Relaxed structures from a DFT study of the aqueous equilibrium [Ce(H2PO4)(H2O)8]³⁺ ⇌ [Ce(H2PO4)(OH)(H2O)6]²⁺ + H2O + H⁺; ligand, in any protonation state: phosphate

They can include metastable forms and fragments. Learned potentials proposed many of the starting structures.

A dissolved species (1 Ce, 18 H, 12 O and 1 P atoms, charge +3, singlet), relaxed in B3LYP-D4 in a continuum of water:
32
pbc="F F F"
Ce 0.505 -0.18 0.087
O -0.965 1.399 -0.365
P -2.395 1.862 -0.031
O -2.651 3.284 -0.668
O -3.272 0.804 -0.844
O -2.705 1.912 1.419
O 0.085 -0.058 -2.399
O 0.418 -2.264 1.448
O 2.195 1.111 -1.135
O 1.237 1.772 1.447
O 2.709 -0.584 1.197
O -1.545 -1.52 -0.39
O -0.821 0.091 2.133
O 1.622 -1.963 -1.201
H -2.532 3.352 -1.633
H -4.235 0.858 -0.707
H -0.77 0.366 -2.579
H 0.066 -0.907 -2.87
H -0.304 -2.877 1.23
H 1.22 -2.804 1.534
H 2.145 0.996 -2.099
H 3.125 0.985 -0.882
H 2.183 1.993 1.441
H 0.98 1.706 2.382
H 2.729 -0.423 2.155
H 3.117 -1.456 1.061
H -1.42 -2.165 -1.106
H -2.297 -0.958 -0.664
H -1.174 -0.725 2.521
H -1.57 0.741 2.078
H 2.049 -2.672 -0.692
H 2.271 -1.679 -1.867

A dissolved species (1 Ce, 16 H, 11 O and 1 P atoms, charge +3, singlet), relaxed in B3LYP-D4 in a continuum of water:
29
pbc="F F F"
Ce 0.15 0.086 0.095
O -2.19 0.208 0.139
P -2.461 -0.463 -1.207
O -1.057 -0.65 -1.782
O -3.27 -1.799 -1.084
O -3.432 0.334 -2.138
O 2.16 1.379 0.706
O 1.921 -1.632 -0.189
O 1.429 0.452 -2.001
O -0.254 2.289 -0.918
O -0.586 1.775 1.757
O -0.817 -2.208 0.61
O 0.71 -0.624 2.397
H 0.074 2.073 2.405
H -0.269 -2.969 0.354
H -0.361 3.035 -0.304
H 2.103 -2.249 0.538
H 2.396 0.525 -1.932
H 2.95 0.858 0.932
H 1.174 0.021 2.956
H -1.053 -2.352 1.542
H -2.828 -2.457 -0.512
H 2.45 2.049 0.063
H 1.252 -0.196 -2.703
H 0.381 2.563 -1.6
H 1.166 -1.472 2.524
H -1.379 1.536 2.265
H 2.786 -1.343 -0.524
H -3.145 1.231 -2.389

A dissolved species (1 Ce, 16 H, 11 O and 1 P atoms, charge +3, singlet), relaxed in B3LYP-D4 in a continuum of water:
29
pbc="F F F"
Ce -0.787 0.033 -0.151
O 2.301 0.574 2.711
P 2.523 -0.024 1.278
O 1.42 0.493 0.405
O 3.966 0.343 0.795
O 2.565 -1.575 1.325
O 0.443 -0.67 -2.233
O -1.515 -0.731 1.599
O 0.346 -2.349 0.149
O -2.987 1.028 -0.678
O -0.984 2.028 1.328
O -0.311 2.145 -1.454
O -2.216 -1.566 -1.395
H 2.963 0.354 3.393
H 4.225 1.282 0.862
H 1.743 -2.005 0.925
H 1.265 -0.173 -2.381
H -0.071 -0.577 -3.052
H -1.006 -0.961 2.398
H 0.534 -2.762 -0.712
H -0.219 -2.976 0.631
H -3.31 0.94 -1.59
H -3.073 1.969 -0.451
H -1.005 2.887 0.875
H -1.725 2.032 1.956
H 0.626 2.224 -1.703
H -0.807 2.213 -2.287
H -3.091 -1.736 -1.006
H -1.813 -2.439 -1.536

A dissolved species (1 Ce, 16 H, 11 O and 1 P atoms, charge +3, singlet), relaxed in B3LYP-D4 in a continuum of water:
29
pbc="F F F"
Ce 0.339 0.231 -0.429
O -0.901 -1.51 -0.093
P -2.189 -1.921 0.682
O -3.366 -1.128 0.248
O -2.457 -3.456 0.474
O -1.832 -1.798 2.219
O 2.651 1 -0.442
O -0.573 0.732 1.848
O 0.319 1.066 -2.718
O 0.312 2.682 -0.203
O -1.946 0.925 -0.842
O 1.565 -1.089 1.234
O 1.484 -1.37 -1.865
H -1.752 -4.064 0.762
H -1.407 -0.933 2.423
H 2.879 1.779 0.094
H 3.361 0.349 -0.306
H -1.233 1.447 1.874
H 0.103 0.963 2.509
H -0.332 1.76 -2.923
H 1.168 1.368 -3.087
H 0.484 3.038 0.685
H 0.877 3.184 -0.815
H -2.646 0.314 -0.493
H -2.194 1.832 -0.597
H 2.233 -0.628 1.77
H 1.011 -1.592 1.854
H 1.858 -2.143 -1.408
H 2.182 -1.039 -2.456

A dissolved species (1 Ce, 16 H, 11 O and 1 P atoms, charge +3, singlet), relaxed in B3LYP-D4 in a continuum of water:
29
pbc="F F F"
Ce -0.391 0.218 0.249
O 1.115 -1.793 -2.64
P 1.698 -0.304 -2.554
O 0.64 0.376 -1.642
O 1.938 0.304 -3.875
O 3.026 -0.374 -1.699
O -0.218 0.895 2.598
O 0.255 2.568 0.238
O -2.416 -0.575 1.376
O -2.244 1.406 -0.761
O 0.263 -1.898 1.257
O 2.085 0.207 0.828
O -1.264 -1.547 -1.183
H 1.482 -2.356 -3.344
H 2.863 -0.304 -0.725
H -1.038 1.198 3.024
H 0.467 1.549 2.822
H -0.201 3.18 0.84
H 0.295 3.007 -0.629
H -2.287 -1.01 2.236
H -3.128 0.076 1.501
H -2.543 2.235 -0.347
H -3.046 0.899 -0.977
H -0.341 -2.654 1.162
H 0.529 -1.872 2.192
H 2.352 -0.323 1.598
H 2.414 1.108 0.998
H -0.582 -1.923 -1.78
H -1.725 -2.291 -0.762

A dissolved species (1 Ce, 20 H, 13 O and 1 P atoms, charge +3, singlet), relaxed in B3LYP-D4 in a continuum of water:
35
pbc="F F F"
Ce -0.34 -0.129 0.62
O -0.203 0.929 -1.556
P 0.659 0.815 -2.78
O 2.164 1.107 -2.47
O 0.381 1.869 -3.899
O 0.507 -0.596 -3.436
O 0.662 -2.579 1.088
O 1.121 1.945 0.745
O -1.678 -1.119 1.821
O 1.422 -0.318 2.482
O -0.217 -1.998 -1.358
O 2.181 -0.473 -0.329
O -1.889 1.89 0.39
O -0.708 1.386 2.745
O -2.477 -0.695 -0.752
H 2.439 0.602 -1.652
H -0.47 1.793 -4.369
H 0.261 -1.293 -2.75
H 0.16 -3.061 1.765
H 1.59 -2.623 1.369
H 1.052 2.5 -0.048
H 0.841 2.503 1.49
H -1.586 -1.229 2.783
H 1.539 0.498 2.997
H 1.234 -1.012 3.135
H -1.145 -2.283 -1.418
H 0.257 -2.704 -0.88
H 2.349 -1.391 -0.602
H 2.751 -0.325 0.444
H -1.807 2.199 -0.529
H -2.828 1.663 0.5
H -1.496 1.942 2.633
H -0.847 0.898 3.572
H -2.587 -0.107 -1.518
H -3.293 -0.603 -0.234

A dissolved species (1 Ce, 16 H, 11 O and 1 P atoms, charge +3, singlet), relaxed in B3LYP-D4 in a continuum of water:
29
pbc="F F F"
Ce 0.331 -0.475 0.018
O -0.13 1.059 -1.422
P -0.83 2.426 -1.664
O -0.971 2.865 -3.063
O 0.093 3.379 -0.768
O -2.238 2.343 -0.951
O 1.28 -1.26 -2.095
O -1.69 0.585 1.132
O 1.151 1.557 1.062
O -1.693 -1.39 -0.991
O 0.514 -2.914 0.234
O 0.516 -0.986 2.413
O 2.739 -0.715 0.303
H -0.129 4.327 -0.775
H -2.216 1.808 -0.118
H 0.686 -1.187 -2.861
H 1.654 -2.158 -2.124
H -1.479 1.045 1.963
H -2.409 -0.037 1.341
H 0.868 2.398 0.64
H 1.046 1.658 2.022
H -2.358 -0.737 -1.268
H -2.169 -2.075 -0.49
H 0.157 -3.304 1.05
H 0.171 -3.45 -0.501
H -0.304 -1.2 2.89
H 1.17 -1.657 2.673
H 3.137 -0.287 1.081
H 3.102 -1.617 0.266

A dissolved species (1 Ce, 16 H, 11 O and 1 P atoms, charge +3, singlet), relaxed in B3LYP-D4 in a continuum of water:
29
pbc="F F F"
Ce -0.194 0.585 0.01
O 0.726 -1.41 -0.788
P 0.286 -2.842 -0.62
O 0.542 -3.341 0.837
O -1.224 -2.992 -1.004
O 1.071 -3.894 -1.456
O -0.101 0.761 -2.435
O -1.886 2.278 -0.57
O 2.069 0.487 1.069
O -1.946 -0.557 -0.144
O -0.158 -1.013 2.078
O -0.536 1.96 2.007
O 1.021 2.721 -0.528
H 0.342 -2.621 1.498
H -1.729 -2.161 -0.76
H 0.961 -3.859 -2.424
H -0.124 1.644 -2.842
H 0.603 0.266 -2.887
H -1.574 3.107 -0.97
H -2.643 1.981 -1.102
H 2.441 -0.41 1.122
H 2.746 1.027 0.627
H -2.669 -0.506 0.508
H -1.041 -1.094 2.477
H 0.426 -0.708 2.793
H 0.155 1.918 2.691
H -0.729 2.903 1.872
H 1.519 3.111 0.21
H 1.649 2.655 -1.268

A dissolved species (1 Ce, 14 H, 10 O and 1 P atoms, charge +3, singlet), relaxed in B3LYP-D4 in a continuum of water:
26
pbc="F F F"
Ce 0.263 -0.162 0.098
O -1.232 1.651 0.021
P -1.788 1.401 -1.381
O -3.343 1.252 -1.436
O -1.625 2.606 -2.362
O -1.026 0.144 -1.814
O -1.651 -0.968 1.356
O 1.981 -0.765 -1.523
O 1.689 1.754 -0.318
O 1.778 -1.545 1.381
O 0.501 0.864 2.323
O -0.26 -2.427 -0.68
H -3.727 0.553 -0.875
H -0.713 2.91 -2.522
H -1.602 -1.865 1.729
H -1.98 -0.389 2.065
H 2.896 -0.461 -1.396
H 2.033 -1.707 -1.758
H 2.65 1.639 -0.222
H 1.457 2.566 0.164
H 2.12 -2.359 0.972
H 1.521 -1.775 2.291
H -0.044 1.659 2.457
H 1.406 1.114 2.576
H -0.179 -3.15 -0.034
H -1.124 -2.54 -1.113

A dissolved species (1 Ce, 16 H, 11 O and 1 P atoms, charge +3, singlet), relaxed in B3LYP-D4 in a continuum of water:
29
pbc="F F F"
Ce -0.431 0.164 0.212
O 1.569 0.079 0.973
P 3.041 -0.31 0.602
O 4.05 -0.139 1.661
O 3.392 0.57 -0.667
O 2.954 -1.822 0.133
O -1.983 0.859 1.941
O 0.889 0.765 -1.872
O 0.201 2.478 0.609
O -2.472 -1.124 -0.293
O -1.921 1.682 -1.016
O -0.505 -1.581 1.915
O 0.333 -1.957 -0.899
H 0.76 0.189 -2.646
H -1.198 -2.256 1.821
H -2.484 -1.574 -1.155
H -2.628 1.545 1.697
H -2.58 1.252 -1.587
H 0.901 2.614 1.27
H 0.266 -1.989 -1.87
H 2.62 0.69 -1.275
H 2.111 -2.035 -0.336
H 0.701 1.669 -2.178
H -0.49 3.136 0.795
H 0.327 -2.055 2.084
H -1.51 2.381 -1.553
H -3.318 -0.649 -0.221
H -0.119 -2.755 -0.572
H -2.475 0.175 2.426

A dissolved species with 12 outer waters (1 Ce, 42 H, 24 O and 1 P atoms, charge +3, singlet), relaxed in B3LYP-D4 in a continuum of water:
68
pbc="F F F"
Ce -0.242 -0.324 1.178
O -2.057 0.826 0.944
P -3.038 1.922 1.43
O -2.188 3.264 1.459
O -4.124 2.059 0.296
O -3.635 1.67 2.762
O -0.986 -0.225 -1.298
O 0.225 -2.474 2.46
O 1.041 1.354 -0.144
O 0.055 1.739 2.533
O 1.95 -0.335 2.296
O -1.935 -2.111 0.674
O -1.491 -0.474 3.345
O 1.093 -1.782 -0.198
H -1.656 3.429 0.613
H -3.705 1.992 -0.625
H -1.64 0.5 -1.483
H -0.249 -0.064 -1.913
H 0.122 -3.275 1.897
H 1.146 -2.469 2.766
H 1.319 0.999 -1.024
H 1.852 1.799 0.21
H 0.964 2.077 2.724
H -0.498 2.502 2.289
H 2.318 0.522 2.626
H 2.672 -0.764 1.769
H -1.508 -2.982 0.466
H -2.502 -1.886 -0.081
H -2.039 -1.302 3.398
H -2.138 0.254 3.419
H 2.053 -1.829 0.042
H 1.04 -1.96 -1.172
O -3.105 -2.632 3.17
H -2.855 -2.627 2.222
H -2.749 -3.464 3.519
O 1.057 -2.256 -2.857
H 0.1 -2.465 -3.004
H 1.564 -3.023 -3.163
O -3.634 2.053 -4.424
H -3.857 1.193 -4.815
H -3.005 2.448 -5.049
O -2.684 1.833 -1.875
H -2.024 2.543 -1.712
H -3.002 1.927 -2.807
O 3.648 -1.513 0.575
H 4.017 -0.862 -0.076
H 4.324 -2.19 0.726
O 1.816 0.344 -2.564
H 1.624 -0.584 -2.839
H 1.728 0.891 -3.359
O 2.672 2.174 2.945
H 3.196 2.513 3.685
H 3.133 2.419 2.106
O -0.74 3.417 -0.718
H -0.044 2.737 -0.546
H -0.277 4.234 -0.955
O 3.46 2.504 0.401
H 3.579 3.36 -0.037
H 3.902 1.834 -0.176
O -1.64 -2.528 -2.771
H -2.171 -2.299 -3.549
H -1.612 -1.71 -2.228
O 4.237 0.441 -1.206
H 3.456 0.399 -1.809
H 5.022 0.437 -1.776
O -0.512 -4.388 0.612
H -0.933 -5.237 0.823
H 0.091 -4.571 -0.127

A dissolved species with 12 outer waters (1 Ce, 42 H, 24 O and 1 P atoms, charge +3, singlet), relaxed in B3LYP-D4 in a continuum of water:
68
pbc="F F F"
Ce 0.208 0.447 0.211
O -1.114 2.189 0.284
P -2.549 2.678 0.566
O -2.653 4.147 -0.002
O -3.44 1.753 -0.368
O -2.946 2.622 1.996
O -0.224 1.365 -2.136
O -0.004 -1.944 0.99
O 2.004 1.807 -0.741
O 1.102 1.846 2.038
O 2.426 -0.477 1.112
O -1.948 -0.528 -0.733
O -1.214 0.23 2.164
O 1.106 -1.041 -1.563
H -2.257 4.206 -0.922
H -4.441 1.765 -0.196
H -0.679 2.235 -2.161
H -0.717 0.785 -2.739
H -0.907 -2.339 0.929
H 0.605 -2.569 0.522
H 2.307 1.47 -1.617
H 2.798 1.924 -0.168
H 2.054 2.055 1.943
H 1.005 1.453 2.952
H 2.254 -0.932 1.973
H 2.799 -1.161 0.533
H -1.809 -0.78 -1.676
H -2.613 0.2 -0.732
H -1.587 -0.582 2.615
H -1.802 0.978 2.387
H 1.469 -1.915 -1.264
H 1.79 -0.588 -2.125
O -2.614 -2.743 0.738
H -2.847 -3.537 0.234
H -2.623 -1.99 0.103
O 4.184 -3.377 0.781
H 4.853 -2.858 0.307
H 4.122 -2.956 1.654
O -2.342 -1.867 3.334
H -2.551 -2.358 2.509
H -1.702 -2.424 3.806
O 3.794 1.921 1.28
H 4.699 2.228 1.441
H 3.792 0.949 1.377
O -5.995 1.803 0.068
H -6.517 1.596 -0.724
H -6.27 1.146 0.728
O 2.65 0.516 -3.096
H 3.54 0.272 -3.393
H 2.063 0.482 -3.896
O 0.915 0.72 4.466
H 1.653 0.981 5.038
H 1.109 -0.209 4.2
O 1.431 -1.724 3.326
H 0.743 -1.98 2.671
H 1.757 -2.547 3.72
O -1.006 -1.137 -3.295
H -0.213 -1.39 -2.77
H -1.353 -1.95 -3.693
O -1.458 3.906 -2.371
H -0.783 4.572 -2.581
H -2.059 3.909 -3.135
O 1.776 -3.381 -0.446
H 1.602 -4.235 -0.868
H 2.67 -3.442 -0.019
O 0.79 0.288 -5.079
H 0.118 -0.263 -4.625
H 1.048 -0.22 -5.864
